Relaxed structures from a DFT study of CH2C(O)CH2O adsorbed on Cu(111)

They can include metastable forms and reference structures, such as a clean host or a free molecule. Learned potentials proposed many of the starting structures, and made any amorphous part.

A slab (C3Cu64H4O2), relaxed in rev-vdW-DF2 with the first 32 atoms held:
73
Lattice="10.2041 0 0 -5.102 8.837 0 0 0 22.5" pbc="T T F"
Cu 1.276 0.736 6
Cu 3.826 0.736 6
Cu 6.378 0.736 6
Cu 8.929 0.736 6
Cu 0 2.946 6
Cu 2.551 2.946 6
Cu 5.102 2.946 6
Cu 7.653 2.946 6
Cu -1.276 5.155 6
Cu 1.275 5.155 6
Cu 3.826 5.155 6
Cu 6.378 5.155 6
Cu -2.551 7.364 6
Cu 0 7.364 6
Cu 2.551 7.364 6
Cu 5.102 7.364 6
Cu 0 0 8.083
Cu 2.551 0 8.083
Cu 5.102 0 8.083
Cu 7.653 0 8.083
Cu -1.276 2.209 8.083
Cu 1.275 2.209 8.083
Cu 3.826 2.209 8.083
Cu 6.378 2.209 8.083
Cu -2.551 4.418 8.083
Cu 0 4.418 8.083
Cu 2.551 4.418 8.083
Cu 5.102 4.418 8.083
Cu -3.827 6.628 8.083
Cu -1.276 6.628 8.083
Cu 1.276 6.628 8.083
Cu 3.826 6.628 8.083
Cu 2.518 1.48 10.127
Cu 5.076 1.482 10.136
Cu 7.629 1.483 10.135
Cu 3.801 3.694 10.129
Cu 6.357 3.702 10.136
Cu 5.08 5.918 10.126
Cu -3.859 8.125 10.124
Cu -0.03 1.514 10.168
Cu -1.285 3.702 10.165
Cu 1.239 3.707 10.166
Cu -2.559 5.902 10.151
Cu -0.015 5.924 10.205
Cu 2.519 5.91 10.17
Cu -1.283 8.105 10.165
Cu 1.243 8.092 10.204
Cu 3.778 8.109 10.166
Cu 1.244 0.749 12.202
Cu 3.772 0.795 12.186
Cu 6.351 0.792 12.177
Cu 8.898 0.76 12.197
Cu 2.559 2.934 12.17
Cu 5.085 2.962 12.207
Cu 7.602 2.951 12.177
Cu 1.342 5.137 12.205
Cu 3.864 5.137 12.158
Cu -1.398 5.221 12.206
Cu 6.333 5.177 12.196
Cu -2.635 7.408 12.185
Cu 5.086 7.387 12.192
Cu -0.02 2.893 12.295
Cu 2.574 7.413 12.284
Cu -0.125 7.487 12.342
O -0.138 4.555 13.59
O 1.987 6.41 13.962
C 0.776 6.587 14.443
C 0.142 7.824 14.516
H 0.759 8.729 14.513
C 0.059 5.299 14.801
H -0.829 7.897 15.009
H -0.915 5.498 15.276
H 0.697 4.718 15.489

A slab (C3Cu64H4O2), relaxed in rev-vdW-DF2 with the first 32 atoms held:
73
Lattice="10.2041 0 0 -5.102 8.837 0 0 0 22.5" pbc="T T F"
Cu 1.276 0.736 6
Cu 3.826 0.736 6
Cu 6.378 0.736 6
Cu 8.929 0.736 6
Cu 0 2.946 6
Cu 2.551 2.946 6
Cu 5.102 2.946 6
Cu 7.653 2.946 6
Cu -1.276 5.155 6
Cu 1.275 5.155 6
Cu 3.826 5.155 6
Cu 6.378 5.155 6
Cu -2.551 7.364 6
Cu 0 7.364 6
Cu 2.551 7.364 6
Cu 5.102 7.364 6
Cu 0 0 8.083
Cu 2.551 0 8.083
Cu 5.102 0 8.083
Cu 7.653 0 8.083
Cu -1.276 2.209 8.083
Cu 1.275 2.209 8.083
Cu 3.826 2.209 8.083
Cu 6.378 2.209 8.083
Cu -2.551 4.418 8.083
Cu 0 4.418 8.083
Cu 2.551 4.418 8.083
Cu 5.102 4.418 8.083
Cu -3.827 6.628 8.083
Cu -1.276 6.628 8.083
Cu 1.276 6.628 8.083
Cu 3.826 6.628 8.083
Cu -0.029 1.48 10.141
Cu 2.526 1.478 10.139
Cu 1.246 3.695 10.135
Cu -2.557 5.914 10.116
Cu -1.288 8.124 10.131
Cu 1.259 8.117 10.125
Cu 5.08 1.509 10.178
Cu 7.629 1.498 10.169
Cu -1.316 3.704 10.177
Cu 3.811 3.691 10.165
Cu 6.351 3.688 10.154
Cu -0.041 5.904 10.164
Cu 2.536 5.894 10.153
Cu 5.068 5.904 10.168
Cu -3.868 8.101 10.162
Cu 3.82 8.096 10.168
Cu 6.398 5.236 12.077
Cu 6.341 0.721 12.209
Cu 8.909 0.726 12.202
Cu 1.238 0.754 12.205
Cu 3.794 0.761 12.208
Cu -0.022 2.94 12.182
Cu 2.471 2.927 12.176
Cu 3.707 5.148 12.228
Cu 1.226 5.164 12.193
Cu -2.541 7.443 12.162
Cu -0.013 7.405 12.2
Cu 2.507 7.379 12.184
Cu 5.052 2.936 12.277
Cu 7.605 2.857 12.263
Cu -1.243 5.24 12.275
Cu 5.109 7.373 12.348
O 7.639 4.374 13.583
O 4.725 4.381 13.907
C 5.56 5.264 14.404
C 5.252 6.628 14.484
H 4.191 6.904 14.526
C 6.936 4.743 14.784
H 5.946 7.286 15.009
H -2.69 5.517 15.313
H 6.828 3.855 15.431

A slab (C3Cu64H4O2), relaxed in rev-vdW-DF2 with the first 32 atoms held:
73
Lattice="10.2041 0 0 -5.102 8.837 0 0 0 22.5" pbc="T T F"
Cu 1.276 0.736 6
Cu 3.826 0.736 6
Cu 6.378 0.736 6
Cu 8.929 0.736 6
Cu 0 2.946 6
Cu 2.551 2.946 6
Cu 5.102 2.946 6
Cu 7.653 2.946 6
Cu -1.276 5.155 6
Cu 1.275 5.155 6
Cu 3.826 5.155 6
Cu 6.378 5.155 6
Cu -2.551 7.364 6
Cu 0 7.364 6
Cu 2.551 7.364 6
Cu 5.102 7.364 6
Cu 0 0 8.083
Cu 2.551 0 8.083
Cu 5.102 0 8.083
Cu 7.653 0 8.083
Cu -1.276 2.209 8.083
Cu 1.275 2.209 8.083
Cu 3.826 2.209 8.083
Cu 6.378 2.209 8.083
Cu -2.551 4.418 8.083
Cu 0 4.418 8.083
Cu 2.551 4.418 8.083
Cu 5.102 4.418 8.083
Cu -3.827 6.628 8.083
Cu -1.276 6.628 8.083
Cu 1.276 6.628 8.083
Cu 3.826 6.628 8.083
Cu 7.64 1.482 10.149
Cu -1.293 3.699 10.136
Cu 1.248 3.691 10.127
Cu 3.801 3.682 10.144
Cu 6.351 3.687 10.139
Cu -2.569 5.901 10.136
Cu 5.07 5.897 10.137
Cu -3.853 8.112 10.138
Cu -0.051 1.476 10.179
Cu 2.532 1.473 10.159
Cu 5.068 1.477 10.152
Cu -0.02 5.935 10.177
Cu 2.516 5.92 10.154
Cu -1.287 8.111 10.169
Cu 1.25 8.137 10.197
Cu 3.798 8.119 10.164
Cu 1.236 0.738 12.2
Cu 3.734 0.724 12.238
Cu 6.37 0.906 12.186
Cu 2.502 2.948 12.198
Cu -0.026 2.961 12.207
Cu 5.063 2.987 12.211
Cu 7.663 3.023 12.181
Cu 1.24 5.127 12.197
Cu 3.8 5.135 12.184
Cu -1.304 5.168 12.204
Cu 6.349 5.168 12.192
Cu -2.61 7.345 12.179
Cu 2.525 7.285 12.211
Cu 5.109 7.342 12.177
Cu 8.928 0.771 12.311
Cu -0.034 7.341 12.288
O 3.015 8.393 13.744
O -0.202 8.544 13.97
C 5.887 1.853 14.238
C 5.923 0.45 14.333
H 4.894 2.331 14.267
H 6.7 2.424 14.689
C 2.097 8.611 14.821
H 1.828 7.641 15.274
H 7.691 0.405 15.58

A slab (C3Cu64H4O2), relaxed in rev-vdW-DF2 with the first 32 atoms held:
73
Lattice="10.2041 0 0 -5.102 8.837 0 0 0 22.5" pbc="T T F"
Cu 1.276 0.736 6
Cu 3.826 0.736 6
Cu 6.378 0.736 6
Cu 8.929 0.736 6
Cu 0 2.946 6
Cu 2.551 2.946 6
Cu 5.102 2.946 6
Cu 7.653 2.946 6
Cu -1.276 5.155 6
Cu 1.275 5.155 6
Cu 3.826 5.155 6
Cu 6.378 5.155 6
Cu -2.551 7.364 6
Cu 0 7.364 6
Cu 2.551 7.364 6
Cu 5.102 7.364 6
Cu 0 0 8.083
Cu 2.551 0 8.083
Cu 5.102 0 8.083
Cu 7.653 0 8.083
Cu -1.276 2.209 8.083
Cu 1.275 2.209 8.083
Cu 3.826 2.209 8.083
Cu 6.378 2.209 8.083
Cu -2.551 4.418 8.083
Cu 0 4.418 8.083
Cu 2.551 4.418 8.083
Cu 5.102 4.418 8.083
Cu -3.827 6.628 8.083
Cu -1.276 6.628 8.083
Cu 1.276 6.628 8.083
Cu 3.826 6.628 8.083
Cu 5.082 1.486 10.136
Cu -1.282 3.689 10.148
Cu 6.348 3.702 10.126
Cu -2.583 5.91 10.121
Cu 5.069 5.907 10.123
Cu -3.851 8.134 10.147
Cu -1.3 8.109 10.133
Cu 1.251 8.111 10.141
Cu -0.028 1.494 10.173
Cu 2.524 1.503 10.18
Cu 7.644 1.478 10.166
Cu 1.266 3.684 10.222
Cu 3.785 3.683 10.157
Cu -0.01 5.891 10.164
Cu 2.505 5.895 10.168
Cu 3.806 8.133 10.164
Cu 1.295 0.702 12.203
Cu 3.838 0.716 12.185
Cu 6.344 0.743 12.211
Cu -0.111 2.989 12.226
Cu 5.119 2.951 12.183
Cu 7.58 2.977 12.18
Cu -1.368 5.199 12.162
Cu 3.822 5.188 12.166
Cu 6.337 5.179 12.194
Cu 5.068 7.35 12.177
Cu -2.574 7.369 12.191
Cu -0.033 7.389 12.197
Cu 2.518 7.386 12.199
Cu 8.84 0.729 12.291
Cu 2.658 2.932 12.334
Cu 1.254 5.221 12.284
O 0.154 1.428 13.652
O 0.682 4.206 13.961
C 1.464 3.266 14.442
C 2.853 3.365 14.499
H 3.305 4.362 14.49
C 0.737 1.992 14.832
H 3.422 2.577 14.994
H 1.425 1.265 15.293
H -0.063 2.25 15.549

A slab (C3Cu64H4O2), relaxed in rev-vdW-DF2 with the first 32 atoms held:
73
Lattice="10.2041 0 0 -5.102 8.837 0 0 0 22.5" pbc="T T F"
Cu 1.276 0.736 6
Cu 3.826 0.736 6
Cu 6.378 0.736 6
Cu 8.929 0.736 6
Cu 0 2.946 6
Cu 2.551 2.946 6
Cu 5.102 2.946 6
Cu 7.653 2.946 6
Cu -1.276 5.155 6
Cu 1.275 5.155 6
Cu 3.826 5.155 6
Cu 6.378 5.155 6
Cu -2.551 7.364 6
Cu 0 7.364 6
Cu 2.551 7.364 6
Cu 5.102 7.364 6
Cu 0 0 8.083
Cu 2.551 0 8.083
Cu 5.102 0 8.083
Cu 7.653 0 8.083
Cu -1.276 2.209 8.083
Cu 1.275 2.209 8.083
Cu 3.826 2.209 8.083
Cu 6.378 2.209 8.083
Cu -2.551 4.418 8.083
Cu 0 4.418 8.083
Cu 2.551 4.418 8.083
Cu 5.102 4.418 8.083
Cu -3.827 6.628 8.083
Cu -1.276 6.628 8.083
Cu 1.276 6.628 8.083
Cu 3.826 6.628 8.083
Cu -0.033 1.479 10.137
Cu 2.532 1.483 10.136
Cu 1.248 3.694 10.138
Cu -2.564 5.902 10.148
Cu -3.854 8.106 10.139
Cu -1.293 8.118 10.136
Cu 1.248 8.111 10.127
Cu 3.801 8.101 10.144
Cu 5.081 1.518 10.177
Cu 7.618 1.503 10.155
Cu -1.305 3.701 10.165
Cu 3.814 3.694 10.169
Cu 6.352 3.72 10.196
Cu -0.051 5.895 10.179
Cu 2.532 5.892 10.16
Cu 5.067 5.896 10.152
Cu 6.341 0.71 12.197
Cu 8.901 0.719 12.184
Cu 1.247 0.752 12.191
Cu 3.797 0.751 12.203
Cu 0.005 2.925 12.177
Cu 2.49 2.927 12.178
Cu 7.625 2.869 12.213
Cu 3.732 5.144 12.241
Cu 1.235 5.157 12.2
Cu 6.37 5.326 12.183
Cu -2.542 7.443 12.181
Cu -0.027 7.38 12.207
Cu 2.501 7.368 12.197
Cu 5.062 7.407 12.21
Cu 5.067 2.924 12.287
Cu -1.277 5.191 12.312
O -2.098 3.982 13.746
O 4.889 4.144 13.961
C 5.882 6.287 14.234
C 5.913 4.884 14.329
H 4.891 6.769 14.261
H -3.507 6.855 14.687
C 7.185 4.203 14.82
H 6.912 3.234 15.272
H -2.527 4.833 15.58
